Relaxed structures from a DFT study of interstitial H in amorphous In-Zn oxide (In:Zn = 5:1)

They can include metastable forms and reference structures, such as a clean host or a free molecule. Learned potentials proposed many of the starting structures, and made any amorphous part.

A periodic cell (HIn60O102Zn12, charge +1), relaxed in r2SCAN:
175
Lattice="13.2354 0 0 0 13.2354 0 0 0 13.2354" pbc="T T T"
O 10.928 2.989 0.093
O 3.39 4.266 0.177
In 6.791 6.24 0.402
Zn 13.214 6.292 0.366
O 0.828 11.827 0.621
In 7.534 13.16 0.578
O 8.301 1.885 0.658
O 11.655 10.392 0.737
In 12.865 3.108 0.831
O 4.774 6.957 0.772
O 9.127 8.69 0.866
O 5.51 12.891 1.041
O 6.621 4.173 1.104
O 11.215 6.192 1.161
In 4.192 8.975 1.213
O 0.082 1.094 1.251
O 1.6 6.379 1.285
In 11.163 8.406 1.323
O 1.942 9.261 1.284
Zn 4.837 3.48 1.418
O 3.431 2.01 1.489
In 12.102 12.416 1.483
O 6.361 9.424 1.793
Zn 2.397 4.738 1.87
O 3.972 10.957 1.851
In 7.751 2.968 2.437
In 1.92 11.222 2.43
O 7.748 12.135 2.425
O 10.422 13.215 2.354
O 0.919 3.647 2.488
O 7.016 6.708 2.523
In 8.141 8.516 2.639
In 4.419 0.699 2.796
In 1.595 1.613 2.793
O 11.44 3.489 2.759
O 4.12 4.699 2.842
In 1.454 7.781 2.78
In 10.474 5.415 2.923
In 5.914 11.218 2.893
O 12.519 8.197 3.035
In 4.994 6.512 3.072
O 2.539 13.032 3.088
O 3.618 8.035 3.181
O 13.14 11.88 3.273
O 5.879 2.298 3.352
O 8.694 4.535 3.418
In 10.744 1.662 3.486
O 9.601 7.292 3.699
In 9.318 12.134 3.833
O 8.675 1.723 3.854
O 10.515 10.429 3.921
O 12.993 1.6 4.002
O 1.504 9.651 3.995
In 12.578 10.062 4.164
O 3.112 2.087 4.308
O 7.885 9.71 4.293
O 5.402 12.821 4.338
Zn 4.386 3.501 4.381
In 12.878 3.675 4.405
O 1.184 6.348 4.376
In 7.934 6.066 4.589
O 5.135 10.111 4.601
In 6.965 0.98 4.807
O 11.472 5.307 4.81
O 5.94 6.756 5.035
In 3.277 9.23 4.964
O 10.783 0.203 5.137
In 12.576 7.015 5.091
In 12.871 13.088 5.118
In 9.687 9.119 5.345
O 8.062 12.553 5.485
In 6.479 8.759 5.578
O 3.829 4.802 5.689
O 11.755 8.742 5.799
Zn 2.351 1.96 6.035
O 13.092 11.141 5.969
Zn 5.074 11.551 6.004
O 0.921 3.532 6.138
O 8.351 7.706 6.096
O 11.324 2.953 6.16
In 1.888 5.458 6.174
O 1.243 0.415 6.329
Zn 10.181 4.497 6.305
O 6.422 2.284 6.356
O 8.211 4.923 6.367
O 3.814 7.995 6.54
O 3.232 10.71 6.574
In 10.233 1.218 6.904
In 4.805 6.141 6.921
O 0.175 6.458 6.952
O 6.59 10.101 7.081
In 1.609 11.843 7.168
O 9.861 10.314 7.254
In 7.965 11.68 7.397
In 12.017 10.059 7.473
O 5.635 12.531 7.62
O 3.368 1.991 7.719
In 5.282 1.298 7.76
In 12.882 2.785 7.761
In 7.256 3.613 7.812
O 12.076 0.85 7.886
O 10.328 5.713 7.878
In 8.399 6.649 7.859
Zn 3.623 9.271 7.983
O 9.03 0.064 8.127
O 2.822 5.688 8.069
O 6.232 7.174 8.118
O 9.245 2.841 8.171
O 5.32 4.501 8.413
In 12.155 6.357 8.56
O 0.061 11.305 8.574
Zn 6.663 9.161 8.848
O 11.544 8.513 8.883
In 3.317 3.779 8.991
O 2.785 12.26 9.015
O 1.24 2.739 9.197
O 6.623 1.903 9.278
O 12.159 4.168 9.283
O 7.93 5.139 9.316
Zn 4.774 11.778 9.259
O 8.389 8.075 9.43
O 2.293 8.985 9.431
O 4.904 9.842 9.38
In 9.678 9.765 9.392
O 7.799 10.833 9.436
In 9.969 4.294 9.62
In 8.692 1.373 9.729
In 2.192 6.866 9.726
In 11.883 13.001 9.682
In 2.241 0.925 9.755
In 6.023 5.947 9.891
O 0.167 6.682 10.193
In 1.393 10.939 10.173
O 10.622 11.448 10.216
O 10.722 1.328 10.421
O 3.788 2.183 10.389
O 4.302 7.06 10.454
O 0.568 13.091 10.623
O 2.461 4.919 10.69
In 0.522 4.006 10.85
Zn 5.604 1.235 10.883
O 10.581 6.032 10.867
Zn 7.437 11.979 10.912
In 12.159 8.23 10.957
O 5.466 12.494 10.968
In 3.902 9.093 11.087
O 8.928 3.15 11.167
O 13.027 10.113 11.224
In 8.914 7.242 11.376
O 10.181 8.979 11.44
O 8.093 0.466 11.592
O 5.903 5.152 11.814
O 2.629 10.646 11.854
O 7.074 7.8 12.138
O 2.923 0.279 12.22
O 2.524 7.613 12.155
O 1.098 2.479 12.284
In 3.843 5.887 12.279
In 10.486 11.01 12.28
In 10.015 1.397 12.417
In 7.242 3.444 12.396
O 5.569 2.205 12.525
In 3.363 2.342 12.553
O 12.793 4.738 12.586
O 5.108 9.919 12.637
In 0.857 0.345 12.654
In 10.593 4.929 12.725
O 8.269 11.307 12.665
O 8.602 5.542 12.785
In 4.22 11.949 12.805
O 11.26 12.932 12.789
H 2.074 7.583 13.019
O 12.672 8.034 13.016
In 7.228 9.596 13.118
In 0.626 9.896 13.071

A periodic cell (HIn60O102Zn12, charge +1), relaxed in HSE06:
175
Lattice="13.2354 0 0 0 13.2354 0 0 0 13.2354" pbc="T T T"
O 10.895 3.001 0.097
O 3.405 4.293 0.159
In 6.796 6.246 0.399
Zn 13.215 6.284 0.362
O 0.833 11.836 0.616
In 7.484 13.141 0.575
O 8.275 1.838 0.665
O 11.67 10.387 0.723
O 4.789 6.982 0.766
In 12.819 3.101 0.851
O 9.16 8.743 0.919
O 5.453 12.854 0.944
O 6.634 4.169 1.076
O 0.066 1.099 1.225
O 11.207 6.171 1.188
In 4.206 8.997 1.235
O 1.58 6.395 1.311
In 11.168 8.391 1.333
O 1.943 9.281 1.263
Zn 4.842 3.489 1.425
O 3.436 2.023 1.455
In 12.101 12.422 1.477
Zn 2.386 4.744 1.847
O 6.384 9.41 1.818
O 4 10.879 2.067
In 7.738 2.956 2.419
In 1.938 11.217 2.435
O 7.702 12.146 2.433
O 10.446 13.169 2.42
O 0.895 3.647 2.471
O 7.011 6.696 2.512
In 4.425 0.66 2.712
In 8.147 8.477 2.654
In 1.598 1.637 2.775
O 11.412 3.452 2.793
O 4.123 4.72 2.827
In 1.463 7.803 2.785
In 10.462 5.382 2.935
O 12.522 8.22 3.025
In 5.932 11.161 2.971
O 2.533 13.061 2.981
In 5.003 6.523 3.074
O 3.624 8.026 3.186
O 5.869 2.256 3.283
O 13.143 11.854 3.255
O 8.667 4.529 3.396
In 10.712 1.636 3.509
O 9.588 7.251 3.713
O 8.652 1.717 3.833
In 9.294 12.103 3.83
O 12.995 1.582 3.981
O 1.52 9.658 3.994
O 10.515 10.433 3.969
In 12.58 10.054 4.168
O 3.077 2.086 4.293
O 7.895 9.671 4.298
O 5.382 12.825 4.308
Zn 4.307 3.516 4.359
In 12.844 3.625 4.438
O 1.204 6.434 4.422
In 7.941 6.048 4.599
O 5.165 10.086 4.678
In 6.951 0.966 4.772
O 11.491 5.296 4.798
O 5.968 6.76 5.031
In 3.291 9.228 4.957
In 12.578 7.003 5.105
In 12.865 13.065 5.075
O 10.794 0.234 5.176
In 9.696 9.111 5.364
O 8.045 12.534 5.461
In 6.51 8.746 5.621
O 3.807 4.85 5.663
O 11.763 8.726 5.798
Zn 2.323 1.946 6.027
O 13.07 11.14 5.961
Zn 5.042 11.574 5.997
O 0.908 3.538 6.144
O 8.379 7.695 6.114
O 11.35 2.959 6.206
In 1.873 5.464 6.18
O 1.224 0.387 6.287
O 6.457 2.272 6.329
Zn 10.207 4.506 6.338
O 8.236 4.92 6.367
O 3.823 7.999 6.532
O 3.206 10.711 6.573
In 4.797 6.149 6.907
In 10.28 1.222 6.951
O 0.141 6.412 6.962
O 6.659 10.097 7.101
In 1.592 11.849 7.166
O 9.888 10.311 7.265
In 8.003 11.68 7.382
In 12.03 10.048 7.469
O 5.607 12.555 7.587
In 5.281 1.32 7.713
O 3.4 2.051 7.66
In 12.897 2.796 7.798
In 7.268 3.607 7.787
O 10.33 5.715 7.914
In 8.401 6.646 7.872
O 12.087 0.873 7.971
Zn 3.621 9.264 7.978
O 9.026 0.079 8.119
O 2.813 5.689 8.067
O 6.237 7.162 8.105
O 9.256 2.846 8.189
O 5.316 4.502 8.379
In 12.155 6.35 8.587
O 0.098 11.255 8.564
O 11.547 8.52 8.891
Zn 6.686 9.178 8.86
In 3.306 3.775 8.965
O 2.759 12.298 9.006
O 6.625 1.913 9.226
O 1.251 2.712 9.212
Zn 4.745 11.779 9.201
O 12.171 4.165 9.314
O 7.915 5.128 9.294
O 8.403 8.072 9.44
O 2.317 8.964 9.437
O 4.914 9.845 9.377
In 9.698 9.764 9.399
O 7.845 10.842 9.431
In 9.955 4.297 9.635
In 8.681 1.38 9.726
In 2.197 6.859 9.732
In 11.868 13.017 9.746
In 2.233 0.916 9.844
In 6.006 5.922 9.855
O 0.168 6.716 10.191
In 1.413 10.925 10.165
O 10.668 11.42 10.252
O 3.788 2.205 10.359
O 10.682 1.315 10.463
O 4.314 7.053 10.453
O 2.451 4.922 10.677
O 0.544 13.076 10.666
Zn 5.612 1.271 10.833
In 0.536 3.991 10.867
O 10.56 6.006 10.878
Zn 7.437 11.985 10.891
O 5.471 12.52 10.889
In 12.173 8.255 10.954
In 3.921 9.09 11.081
O 8.895 3.158 11.169
O 13.107 10.075 11.237
In 8.921 7.252 11.38
O 10.191 8.978 11.446
O 8.062 0.472 11.568
O 5.92 5.179 11.795
O 2.715 10.704 11.781
O 2.93 0.323 12.141
O 2.556 7.624 12.153
O 7.113 7.826 12.18
O 1.125 2.473 12.271
In 3.867 5.912 12.28
In 10.429 11.007 12.311
In 9.963 1.406 12.438
In 7.22 3.465 12.376
O 5.565 2.227 12.48
In 3.379 2.382 12.53
O 12.792 4.713 12.602
In 4.258 11.984 12.638
In 0.904 0.354 12.676
In 10.589 4.941 12.739
O 5.103 9.927 12.661
O 8.232 11.309 12.669
O 8.614 5.578 12.793
O 11.137 12.918 12.851
H 2.103 7.646 13.009
O 12.641 8.02 13.019
In 0.544 9.902 13.13
In 7.215 9.605 13.157

A periodic cell (HIn60O102Zn12, charge -1), relaxed in r2SCAN:
175
Lattice="13.2354 0 0 0 13.2354 0 0 0 13.2354" pbc="T T T"
O 10.943 3.018 0.065
O 3.382 4.333 0.122
In 6.804 6.198 0.382
O 0.759 11.742 0.478
In 7.601 13.134 0.624
O 8.326 1.865 0.69
In 12.879 3.073 0.772
O 4.852 6.925 0.872
O 9.065 8.621 0.877
O 11.381 10.418 0.856
O 6.676 4.139 1.133
O 5.571 12.891 1.146
O 11.072 6.238 1.202
In 4.245 8.983 1.181
O 0.125 1.039 1.254
Zn 4.862 3.548 1.318
O 1.717 6.322 1.324
In 11.194 8.373 1.262
O 3.461 2.096 1.512
In 12.091 12.358 1.461
O 3.876 10.964 1.681
O 6.328 9.444 1.8
Zn 2.447 4.643 1.915
O 1.328 9.471 1.882
In 1.874 11.422 2.261
O 10.526 0.052 2.418
O 0.935 3.593 2.38
In 7.799 2.975 2.472
O 7.013 6.688 2.539
O 7.816 12.094 2.455
In 8.109 8.504 2.665
In 4.468 0.779 2.797
In 1.602 1.62 2.794
O 11.472 3.566 2.773
O 4.168 4.684 2.849
In 1.321 7.606 2.849
In 5.919 11.242 2.883
In 10.478 5.501 3.006
In 4.975 6.537 3.068
O 3.52 8.037 3.15
O 12.361 8.041 3.092
O 2.594 13.069 3.131
O 13.18 11.804 3.288
O 5.926 2.311 3.422
O 8.722 4.529 3.495
In 10.813 1.751 3.58
O 9.498 7.311 3.821
O 8.715 1.707 3.876
In 9.389 12.182 3.851
O 10.497 10.428 4.017
O 13.033 1.67 4.051
In 12.568 9.943 4.132
O 3.104 2.124 4.319
In 13.007 3.867 4.281
O 0.965 5.813 4.317
O 7.767 9.678 4.322
O 5.418 12.831 4.329
Zn 4.425 3.507 4.397
O 4.997 10.134 4.531
In 7.88 6.058 4.627
O 1.146 8.724 4.712
In 6.987 0.989 4.837
O 11.432 5.351 4.901
O 5.887 6.692 5.032
In 3.158 9.162 4.964
In 12.868 13.073 5.077
O 10.802 0.19 5.151
In 12.647 7.047 5.178
In 9.586 9.077 5.369
O 8.109 12.594 5.516
In 6.309 8.749 5.594
O 3.814 4.77 5.727
O 11.623 8.682 5.863
O 13.057 11.106 5.922
Zn 2.282 1.94 6.013
Zn 4.996 11.54 5.967
O 11.171 2.902 6.157
O 0.86 3.462 6.158
In 1.848 5.341 6.22
O 8.191 7.726 6.18
O 1.238 0.358 6.307
Zn 10.139 4.524 6.286
O 6.411 2.289 6.383
O 8.135 4.922 6.416
O 4.131 8.117 6.506
O 3.161 10.664 6.531
In 10.147 1.168 6.905
In 4.804 6.125 6.957
O 0.202 6.431 7.024
O 6.532 10.112 7.083
In 1.541 11.773 7.135
O 9.793 10.332 7.274
In 11.948 10.058 7.43
In 7.928 11.652 7.394
O 5.567 12.521 7.581
O 3.336 1.979 7.694
In 12.748 2.752 7.696
In 5.259 1.286 7.755
O 12.01 0.787 7.856
In 7.219 3.611 7.878
O 10.261 5.72 7.889
In 8.31 6.629 7.911
O 2.873 5.789 8.02
Zn 3.629 9.26 7.994
O 8.969 0.036 8.164
O 9.19 2.818 8.218
O 6.134 7.14 8.3
O 5.273 4.48 8.472
In 12.069 6.39 8.573
O 0.019 11.262 8.562
O 11.496 8.564 8.903
Zn 6.654 9.153 8.856
O 2.767 12.238 8.933
In 3.283 3.754 8.955
O 1.108 2.63 9.099
O 12.091 4.151 9.25
O 6.58 1.89 9.285
Zn 4.751 11.78 9.254
O 7.874 5.133 9.376
O 8.379 8.089 9.44
O 2.312 8.959 9.443
O 4.903 9.846 9.385
In 9.655 9.773 9.413
O 7.775 10.836 9.461
In 2.186 0.912 9.577
In 9.915 4.29 9.647
In 2.145 6.816 9.724
In 11.875 12.989 9.68
In 8.664 1.352 9.758
In 5.891 5.92 10.042
O 0.099 6.781 10.146
In 1.395 10.943 10.143
O 10.673 11.403 10.255
O 10.72 1.309 10.419
O 3.705 2.118 10.367
O 2.287 4.782 10.469
O 0.587 13.083 10.575
O 4.115 7.024 10.724
In 0.42 3.887 10.774
Zn 5.542 1.27 10.881
O 10.572 6.012 10.852
Zn 7.389 11.973 10.946
O 5.451 12.546 10.926
In 12.163 8.333 10.972
In 3.965 9.164 11.142
O 8.909 3.094 11.167
O 13.187 10.086 11.342
In 8.898 7.206 11.364
O 10.167 8.964 11.476
O 8.089 0.452 11.619
O 2.735 10.831 11.739
O 5.974 5.088 11.885
H 1.68 6.535 11.918
O 7.049 7.777 12.112
O 1.042 2.443 12.259
In 10.456 11.023 12.321
O 2.957 0.325 12.426
In 10.018 1.417 12.421
In 7.247 3.427 12.396
O 5.532 2.216 12.533
In 3.321 2.399 12.525
In 0.875 0.296 12.618
O 12.818 4.747 12.56
O 5.29 10.072 12.568
In 3.402 6.272 12.667
O 8.278 11.317 12.684
In 10.658 5.011 12.784
O 8.631 5.523 12.772
In 4.292 11.999 12.817
O 11.252 12.953 12.792
O 2.89 8.438 12.888
O 12.747 8.028 13.027
In 1.071 9.67 13.048
Zn 0.464 6.362 13.092
In 7.288 9.562 13.126

A periodic cell (HIn60O102Zn12, charge -1), relaxed in HSE06:
175
Lattice="13.2354 0 0 0 13.2354 0 0 0 13.2354" pbc="T T T"
O 10.946 3.024 0.066
O 3.38 4.349 0.097
In 6.811 6.202 0.374
O 0.756 11.736 0.465
In 7.603 13.119 0.637
O 8.32 1.839 0.703
In 12.889 3.047 0.731
O 11.392 10.412 0.838
O 4.856 6.936 0.861
O 9.086 8.663 0.92
O 6.685 4.135 1.111
O 5.578 12.888 1.135
O 0.131 1.028 1.227
O 11.067 6.235 1.231
In 4.248 8.988 1.177
Zn 4.857 3.585 1.307
O 1.705 6.338 1.341
In 11.203 8.372 1.264
In 12.089 12.348 1.446
O 3.466 2.129 1.511
O 3.883 10.96 1.68
O 6.327 9.451 1.814
Zn 2.431 4.646 1.893
O 1.362 9.475 1.862
In 1.878 11.427 2.238
O 0.912 3.585 2.35
O 10.565 0.014 2.48
In 7.781 2.97 2.467
O 7.005 6.692 2.518
O 7.816 12.083 2.46
In 8.105 8.485 2.675
In 4.469 0.795 2.768
In 1.595 1.628 2.784
O 11.441 3.548 2.815
O 4.162 4.713 2.833
In 1.329 7.629 2.851
In 5.908 11.252 2.874
In 10.451 5.475 3.014
In 4.984 6.551 3.061
O 3.538 8.043 3.149
O 12.373 8.07 3.093
O 2.599 13.087 3.063
O 13.192 11.784 3.275
O 5.922 2.308 3.412
O 8.679 4.538 3.479
In 10.798 1.735 3.593
O 9.483 7.287 3.836
O 8.702 1.705 3.855
In 9.385 12.162 3.864
O 13.035 1.666 4.04
In 12.568 9.944 4.146
O 10.502 10.43 4.06
O 3.076 2.129 4.313
In 13.001 3.862 4.268
O 0.945 5.806 4.325
O 7.79 9.64 4.332
O 5.415 12.847 4.295
Zn 4.371 3.527 4.374
O 5.014 10.141 4.539
In 7.878 6.054 4.644
O 1.173 8.736 4.697
In 6.989 0.986 4.823
O 11.424 5.346 4.895
O 5.902 6.709 5.021
In 3.181 9.158 4.962
In 12.86 13.061 5.04
O 10.807 0.214 5.186
In 12.637 7.033 5.168
In 9.597 9.053 5.375
O 8.093 12.578 5.502
In 6.327 8.758 5.603
O 3.795 4.812 5.709
O 11.634 8.668 5.865
O 13.035 11.109 5.917
Zn 4.985 11.56 5.949
Zn 2.252 1.93 6.012
O 11.172 2.907 6.221
O 0.841 3.464 6.157
In 1.828 5.335 6.223
O 8.202 7.721 6.201
O 1.226 0.328 6.272
Zn 10.155 4.539 6.313
O 6.439 2.27 6.384
O 8.146 4.922 6.423
O 4.155 8.127 6.5
O 3.146 10.66 6.521
In 10.183 1.17 6.952
In 4.79 6.136 6.95
O 0.175 6.414 7.014
O 6.571 10.117 7.085
In 1.528 11.762 7.118
O 9.812 10.323 7.287
In 11.954 10.046 7.429
In 7.969 11.643 7.383
O 5.526 12.534 7.566
In 5.259 1.294 7.734
O 3.344 1.996 7.68
In 12.744 2.768 7.716
O 12.019 0.802 7.929
In 7.225 3.606 7.872
O 10.262 5.728 7.921
In 8.308 6.627 7.924
O 2.864 5.795 8.009
Zn 3.639 9.265 7.99
O 8.951 0.054 8.154
O 9.184 2.82 8.254
O 6.131 7.122 8.296
O 5.26 4.473 8.46
O 0.055 11.213 8.546
In 12.074 6.39 8.583
In 3.281 3.746 8.949
O 11.497 8.567 8.909
Zn 6.672 9.167 8.856
O 2.744 12.253 8.919
O 1.101 2.622 9.094
Zn 4.736 11.783 9.24
O 6.564 1.887 9.27
O 12.092 4.151 9.27
O 7.86 5.121 9.357
O 2.34 8.944 9.445
O 4.914 9.848 9.388
In 9.668 9.768 9.422
O 8.385 8.084 9.452
O 7.81 10.843 9.456
In 2.164 0.913 9.561
In 9.902 4.295 9.662
In 2.151 6.812 9.723
In 11.866 13.001 9.735
In 8.646 1.353 9.766
In 5.878 5.901 10.018
O 0.104 6.809 10.134
In 1.416 10.934 10.129
O 10.71 11.381 10.278
O 3.671 2.106 10.364
O 2.266 4.778 10.431
O 10.686 1.293 10.451
O 0.587 13.079 10.592
O 4.117 7.017 10.729
In 0.425 3.882 10.772
Zn 5.527 1.265 10.867
O 10.553 5.986 10.87
Zn 7.375 11.969 10.943
O 5.442 12.541 10.917
In 12.176 8.352 10.968
In 3.974 9.164 11.136
O 8.888 3.099 11.18
O 0.008 10.058 11.331
In 8.909 7.212 11.377
O 10.179 8.959 11.476
O 8.07 0.451 11.611
O 2.761 10.841 11.714
O 6.015 5.112 11.865
H 1.695 6.527 11.913
O 1.052 2.434 12.247
O 7.088 7.796 12.151
In 10.419 11.021 12.34
In 9.985 1.433 12.437
In 7.23 3.436 12.383
O 2.991 0.329 12.476
O 5.521 2.244 12.498
In 3.329 2.406 12.523
In 0.931 0.284 12.624
O 12.822 4.736 12.555
O 5.294 10.064 12.571
In 3.403 6.296 12.673
O 8.257 11.312 12.688
In 10.663 5.019 12.805
O 8.652 5.557 12.795
In 4.308 11.987 12.808
O 11.153 12.947 12.839
O 2.9 8.453 12.88
O 12.739 8.026 13.021
In 1.081 9.66 13.044
Zn 0.458 6.358 13.102
In 7.287 9.566 13.16

A periodic cell (HIn60O102Zn12, charge +1), relaxed in r2SCAN:
175
Lattice="13.2354 0 0 0 13.2354 0 0 0 13.2354" pbc="T T T"
O 3.389 4.275 0.152
In 6.791 6.24 0.398
O 0.805 11.807 0.637
In 7.542 13.182 0.583
O 8.368 1.903 0.669
O 11.63 10.377 0.739
In 12.904 3.184 0.817
O 4.671 6.958 0.764
O 9.115 8.723 0.894
H 2.651 6.719 1.042
O 5.505 12.921 1.044
O 6.66 4.181 1.099
O 11.069 6.256 1.228
In 4.186 8.999 1.24
O 0.048 1.123 1.258
In 11.192 8.372 1.281
O 1.925 9.232 1.336
Zn 4.888 3.458 1.355
O 1.804 6.348 1.354
O 3.392 2.054 1.497
In 12.081 12.395 1.489
O 6.333 9.437 1.813
O 3.944 10.987 1.837
Zn 2.463 4.532 1.913
In 1.89 11.225 2.447
O 7.726 12.155 2.436
O 10.4 13.193 2.355
In 7.75 2.969 2.45
O 0.895 3.655 2.525
O 6.985 6.723 2.491
O 11.399 3.483 2.726
In 8.134 8.517 2.66
In 4.396 0.716 2.784
In 1.541 1.59 2.813
O 4.185 4.666 2.825
In 1.386 7.818 2.85
In 10.414 5.411 2.945
In 5.902 11.234 2.91
In 4.979 6.514 3.084
O 12.496 8.208 3.063
O 2.523 13.038 3.084
O 3.583 8.025 3.205
O 5.871 2.291 3.34
O 13.11 11.887 3.294
In 10.725 1.649 3.463
O 8.647 4.527 3.472
O 9.549 7.287 3.773
In 9.287 12.141 3.849
O 8.66 1.708 3.859
O 12.953 1.597 4.017
O 1.477 9.681 4.034
O 10.467 10.433 3.959
In 12.526 10.072 4.184
O 3.08 2.104 4.302
O 7.823 9.691 4.318
O 5.364 12.839 4.341
Zn 4.381 3.498 4.391
In 12.817 3.663 4.427
O 1.138 6.375 4.404
In 7.909 6.073 4.632
O 5.105 10.138 4.601
In 6.937 0.982 4.81
O 11.434 5.292 4.817
O 5.922 6.731 5.029
In 3.26 9.253 4.976
O 10.745 0.207 5.139
In 12.514 7.008 5.13
In 12.827 13.092 5.149
In 9.629 9.118 5.371
O 8.017 12.549 5.493
In 6.402 8.746 5.618
O 3.787 4.824 5.673
O 11.711 8.746 5.818
Zn 2.332 1.96 6.033
O 13.049 11.145 5.987
Zn 5.04 11.572 6.008
O 0.89 3.521 6.144
O 8.296 7.719 6.143
O 11.308 2.946 6.17
In 1.841 5.445 6.194
O 1.227 0.412 6.325
Zn 10.152 4.477 6.334
O 6.393 2.283 6.362
O 8.193 4.917 6.396
O 3.96 8.07 6.531
O 3.202 10.724 6.584
In 10.199 1.21 6.91
In 4.778 6.134 6.933
O 0.121 6.425 6.977
O 6.542 10.101 7.109
In 1.576 11.843 7.179
O 9.815 10.322 7.273
In 7.916 11.674 7.407
In 11.967 10.072 7.486
O 5.598 12.53 7.639
O 3.352 2.004 7.712
In 5.26 1.299 7.779
In 12.856 2.763 7.77
In 7.246 3.596 7.823
O 12.051 0.824 7.872
O 10.312 5.694 7.9
In 8.393 6.642 7.881
Zn 3.63 9.294 7.998
O 8.993 0.052 8.127
O 2.808 5.727 8.068
O 6.229 7.151 8.114
O 9.235 2.828 8.172
O 5.302 4.486 8.413
In 12.117 6.354 8.608
O 0.024 11.315 8.587
O 11.495 8.529 8.887
Zn 6.619 9.147 8.871
In 3.296 3.773 8.981
O 2.764 12.25 9.028
O 1.213 2.697 9.196
O 6.604 1.895 9.29
O 12.144 4.146 9.311
O 7.929 5.12 9.333
Zn 4.762 11.768 9.288
O 2.265 9.005 9.397
O 4.875 9.836 9.437
In 9.625 9.776 9.41
O 8.353 8.07 9.454
O 7.754 10.836 9.457
In 8.672 1.342 9.737
In 9.957 4.268 9.657
In 11.876 12.978 9.683
In 2.23 0.908 9.779
In 2.168 6.88 9.774
In 6.035 5.93 9.88
O 0.126 6.728 10.22
In 1.379 10.93 10.17
O 10.591 11.445 10.233
O 10.71 1.305 10.408
O 3.781 2.164 10.396
O 4.344 7.054 10.422
O 2.436 4.865 10.65
O 0.554 13.088 10.642
O 10.596 6.063 10.836
Zn 5.615 1.244 10.925
In 0.494 3.946 10.855
In 12.115 8.303 10.948
Zn 7.406 11.978 10.938
O 5.438 12.503 10.995
O 8.897 3.095 11.13
In 3.84 9.034 11.119
O 13.003 10.162 11.243
In 8.891 7.23 11.38
O 10.14 8.985 11.462
O 8.058 0.469 11.615
O 5.913 5.154 11.818
O 2.588 10.602 11.883
O 2.345 7.437 12.008
In 3.851 5.873 12.197
O 7.059 7.799 12.172
O 2.897 0.264 12.252
O 1.083 2.469 12.3
In 10.462 11.027 12.303
In 10.042 1.456 12.412
In 7.282 3.469 12.395
O 5.572 2.245 12.559
In 3.347 2.332 12.551
O 13.002 4.909 12.629
O 5.078 9.9 12.644
In 0.821 0.335 12.677
O 8.632 5.519 12.746
O 8.25 11.314 12.682
In 10.754 5.119 12.751
Zn 0.752 6.566 12.818
In 4.209 11.937 12.828
O 11.249 12.957 12.803
O 12.712 8.017 12.994
O 11.066 3.109 13.111
In 7.223 9.597 13.146
In 0.686 9.863 13.051
